Relaxed structures: In0.8125Ga0.1875As/GaAs0.6875Sb0.3125 on In0.375Ga0.625As(001)

Each layer is strained to the substrate's lattice, and an alloy is one quasirandom cell.

A superlattice of the two layers (As42Ga29In19Sb6), relaxed in r2SCAN:
96
Lattice="8.2222 0 0 0 8.2222 0 0 0 35.9391" pbc="T T T"
Ga 4.111 4.148 0.746
In 4.134 8.191 0.713
In 8.215 4.131 0.785
In 8.185 8.199 0.776
As 2.161 4.121 2.215
As 6.057 4.207 2.279
As 2.076 8.221 2.295
As 6.128 8.114 2.402
In 2.106 2.088 3.84
In 6.12 2.087 3.834
Ga 6.113 6.121 3.847
In 2.088 6.142 3.852
As 8.117 6.149 5.28
As 0.002 2.057 5.363
As 4.197 6.072 5.41
As 4.115 2.148 5.498
Ga 4.127 4.127 6.934
In 8.209 4.125 6.927
In 4.125 8.201 6.944
In 8.202 8.195 6.93
As 2.155 4.125 8.406
As 6.069 4.112 8.427
As 6.157 0.001 8.55
As 2.06 8.216 8.528
In 2.102 2.099 10.088
In 6.127 2.096 10.085
In 2.1 6.129 10.084
In 6.125 6.128 10.081
As 8.212 2.068 11.636
As 8.219 6.151 11.611
As 4.118 6.076 11.746
As 4.132 2.153 11.773
Ga 4.143 4.132 13.239
In 8.188 4.125 13.228
In 8.195 8.205 13.215
In 4.13 8.21 13.259
As 2.15 4.115 14.65
As 2.039 0.006 14.793
As 6.075 4.201 14.792
As 6.176 8.12 14.888
In 2.076 2.114 16.308
In 6.15 2.075 16.338
In 2.067 6.117 16.305
Ga 6.15 6.136 16.344
As 4.184 6.139 17.847
As 8.145 6.118 17.82
As 0.016 2.1 17.911
As 4.098 2.079 17.945
Ga 0.06 8.201 19.179
Ga 4.048 8.198 19.216
Ga 4.125 4.132 19.318
Ga 8.208 4.131 19.316
As 2.049 8.193 20.634
As 2.057 4.137 20.696
As 6.165 4.118 20.743
Sb 6.172 8.212 20.716
Ga 2.053 2.035 22.04
Ga 2.06 6.186 22.095
Ga 6.167 2.137 22.189
Ga 6.162 6.081 22.214
As 0.042 2.054 23.501
As 4.069 2.054 23.503
As 0.036 6.169 23.525
As 4.076 6.168 23.562
Ga 0.012 0.005 24.921
Ga 0.103 4.107 24.868
Ga 4.004 4.084 24.904
Ga 4.102 0.028 24.953
As 2.038 0.02 26.348
As 6.189 0.031 26.344
As 2.032 4.088 26.35
Sb 6.185 4.093 26.365
Ga 2.049 6.156 27.69
Ga 1.978 2.062 27.783
Ga 6.171 6.28 27.799
Ga 6.272 1.957 27.891
As 0.05 2.043 29.339
Sb 4.087 2.047 29.331
Sb 0.039 6.183 29.339
Sb 4.071 6.171 29.33
Ga 0.12 0.098 30.847
Ga 0.009 4.021 30.845
Ga 3.975 0.003 30.904
Ga 4.112 4.101 30.931
Sb 6.16 0.019 32.311
As 2.04 4.082 32.296
As 6.189 4.082 32.283
As 2.047 0.029 32.387
Ga 2.045 6.131 33.706
Ga 6.175 6.057 33.747
Ga 2.07 2.092 33.784
Ga 6.15 2.158 33.804
As 8.212 2.07 35.141
As 0.006 6.148 35.092
As 4.104 6.053 35.117
As 4.12 2.172 35.208
